Relaxed structures: amorphous In44Ga37Sn19 oxide

A learned potential made each cell by melting and quenching, and DFT then relaxed it at 0 K.

A cell of the glass, with its volume free (Ga14In18O64Sn8), relaxed in r2SCAN+rVV10:
104
Lattice="11.0023 0 0 0 11.0023 0 0 0 11.0023" pbc="T T T"
In 3.717 0.577 0.047
O 5.771 3.716 0.005
In 4.666 8.272 0.078
O 7.592 1.712 0.418
Ga 7.1 10.975 0.397
O 1.707 1.348 0.481
Ga 2.129 6.241 0.541
O 2.849 9.559 0.547
O 8.133 7.019 0.8
O 10.24 9.608 1.019
In 9.957 5.873 1.129
O 3.459 3.658 1.191
O 0.906 5.072 1.3
In 1.442 3.097 1.539
Ga 8.673 2.902 1.599
In 1.167 8.993 1.712
O 10.39 2.149 1.801
O 5.355 7.752 1.907
Sn 5.29 3.28 1.969
Ga 6.819 6.57 2.022
O 7.294 10.03 1.974
O 4.529 0.97 2.149
O 2.462 7.257 2.129
O 8.981 4.654 2.431
O 5.584 5.274 2.423
O 10.755 7.458 2.458
In 8.951 8.816 2.624
O 7.108 2.689 2.685
Ga 4.135 6.467 2.921
O 1.376 10.62 3.093
Sn 10.893 1.01 3.334
O 1.836 2.201 3.399
Ga 1.244 6.385 3.491
O 7.893 6.961 3.51
Sn 3.114 0.561 3.605
O 2.775 5.243 3.586
In 6.061 10.509 3.566
O 9.579 10.547 3.754
O 4.952 3.159 3.947
Ga 9.01 5.422 4.151
O 4.131 9.945 4.192
O 10.843 5.607 4.463
O 4.631 7.262 4.505
O 10.2 2.25 4.631
Ga 6.754 2.858 4.551
In 3.082 3.535 4.727
O 7.394 9.251 4.653
O 1.544 7.724 4.799
O 7.029 0.937 4.944
O 8.116 4.057 4.993
O 3.474 1.492 5.346
In 6.626 7.453 5.373
Sn 8.678 10.499 5.614
Sn 3.3 8.323 5.667
O 8.719 6.357 6.021
In 10.784 7.096 5.999
O 10.03 9.035 6.114
O 1.707 3.967 6.167
In 10.927 2.714 6.429
O 6.253 3.245 6.4
O 2.084 9.946 6.363
O 6.214 5.99 6.734
O 5.139 8.556 6.72
O 10.06 0.542 6.761
Sn 7.728 4.651 6.917
O 3.05 6.677 6.932
In 6.397 1.358 7.067
In 3.078 0.577 7.163
Ga 0.263 9.939 7.209
O 7.594 10.552 7.359
O 1.365 1.696 7.533
O 9.527 3.75 7.61
O 0.293 5.877 7.634
Sn 2.12 5.056 7.749
O 4.934 0.306 7.904
O 0.919 8.314 7.98
In 4.814 6.695 8.115
O 3.943 4.774 8.549
In 5.915 9.59 8.494
In 9.134 0.757 8.732
O 7.507 2.023 8.689
O 7.322 4.815 8.921
Ga 10.986 7.064 9.054
O 3.929 8.445 9.141
O 10.85 10.404 9.108
O 2.547 0.098 9.222
O 9.376 8.02 9.166
Ga 10.173 3.935 9.424
O 1.217 4.02 9.35
Sn 1.496 1.887 9.526
O 6.26 7.692 9.467
In 2.042 9.157 9.522
O 10.483 2.092 9.644
In 7.977 6.589 9.739
O 3.537 2.366 9.78
O 10.066 5.729 10.018
O 8.137 10.323 10.025
Ga 7.3 3.178 10.093
Ga 4.035 4.109 10.338
Ga 9.729 9.446 10.279
O 1.078 7.502 10.606
O 5.462 10.378 10.668
O 8.848 3.852 10.941
O 3.778 6.043 10.85

A cell of the glass, with its volume free (Ga14In16O61Sn8), relaxed in r2SCAN+rVV10:
99
Lattice="10.8108 0 0 0 10.8108 0 0 0 10.8108" pbc="T T T"
In 3.561 5.561 0.404
In 6.037 3.105 0.633
Sn 0.072 5.942 0.554
In 5.387 8.27 0.746
O 9.468 2.613 0.833
In 10.108 8.926 0.936
O 4.015 3.762 1.236
In 2.786 10.247 1.164
O 6.724 1.23 1.268
O 6.893 6.917 1.321
Sn 8.737 0.748 1.498
In 2.182 2.697 1.472
O 1.149 4.577 1.563
O 9.089 5.365 1.552
O 3.664 7.156 1.717
O 0.579 7.427 1.738
O 8.237 9.597 1.902
O 4.815 9.916 1.906
O 10.672 10.754 2.107
Ga 8.887 3.541 2.433
O 6.984 3.933 2.373
O 2.978 1.082 2.571
Ga 5.72 0.518 2.685
Ga 7.901 6.292 2.757
O 1.991 9.303 2.873
Ga 2.382 7.474 3.01
O 8.811 1.807 3.205
Ga 0.8 4.667 3.492
O 1.615 3.039 3.561
O 5.164 2.015 3.688
O 8.842 7.603 3.708
Ga 7.908 9.315 3.714
O 9.828 4.336 3.902
Sn 0.528 10.198 3.901
O 6.898 0.072 4.04
O 1.425 6.232 4.093
Sn 6.067 3.853 4.19
Sn 3.222 2.11 4.317
O 7.029 5.67 4.3
O 4.167 4.203 4.606
O 3.315 7.773 4.682
O 6.631 8.289 4.688
O 9.335 10.321 4.725
Ga 8.248 1.197 5.001
O 1.573 0.506 5.187
O 7.545 3.047 5.252
Ga 7.938 7.075 5.346
O 0.417 8.796 5.4
In 4.868 8.652 5.543
O 4.261 10.714 5.616
O 9.787 1.999 5.874
Sn 9.279 3.969 5.932
In 1.726 7.256 5.971
O 2.766 2.479 6.204
O 9.084 5.922 6.205
Ga 9.771 9.457 6.37
Ga 5.583 0.837 6.612
Ga 2.628 10.531 6.584
O 7.355 0.395 6.707
O 5.346 2.627 6.714
O 0.409 4.204 6.71
In 3.844 4.242 6.73
O 8.429 8.293 6.792
In 0.779 2.095 6.857
O 2.723 5.932 7.223
O 2.566 8.842 7.288
O 5.626 5.164 7.378
O 5.26 8.233 7.574
O 8.556 3.967 7.859
O 1.933 0.678 8.013
O 0.48 7.036 7.952
O 9.963 10.274 7.978
In 9.233 6.848 8.129
O 4.682 0.353 8.213
In 6.575 3.405 8.211
Sn 1.231 5.089 8.354
Ga 5.691 6.632 8.422
O 2.618 3.706 8.669
In 8.001 10.664 8.794
O 10.753 2.21 8.888
Ga 5.035 9.526 8.911
O 7.428 6.687 9.028
In 3.438 1.847 9.105
In 2.072 8.161 9.199
O 7.693 1.836 9.315
In 0.422 0.33 9.554
O 5.093 2.947 9.636
Sn 9.181 3.161 9.655
O 10.452 4.822 9.699
O 6.588 9.47 9.866
O 1.86 6.219 10.111
O 4.918 6.644 10.095
O 3.731 9.158 10.208
O 7.503 4.3 10.357
O 9.501 7.232 10.473
O 1.084 9.419 10.547
O 9.368 10.686 10.563
Ga 7.841 6.115 10.745
O 2.22 1.22 10.765
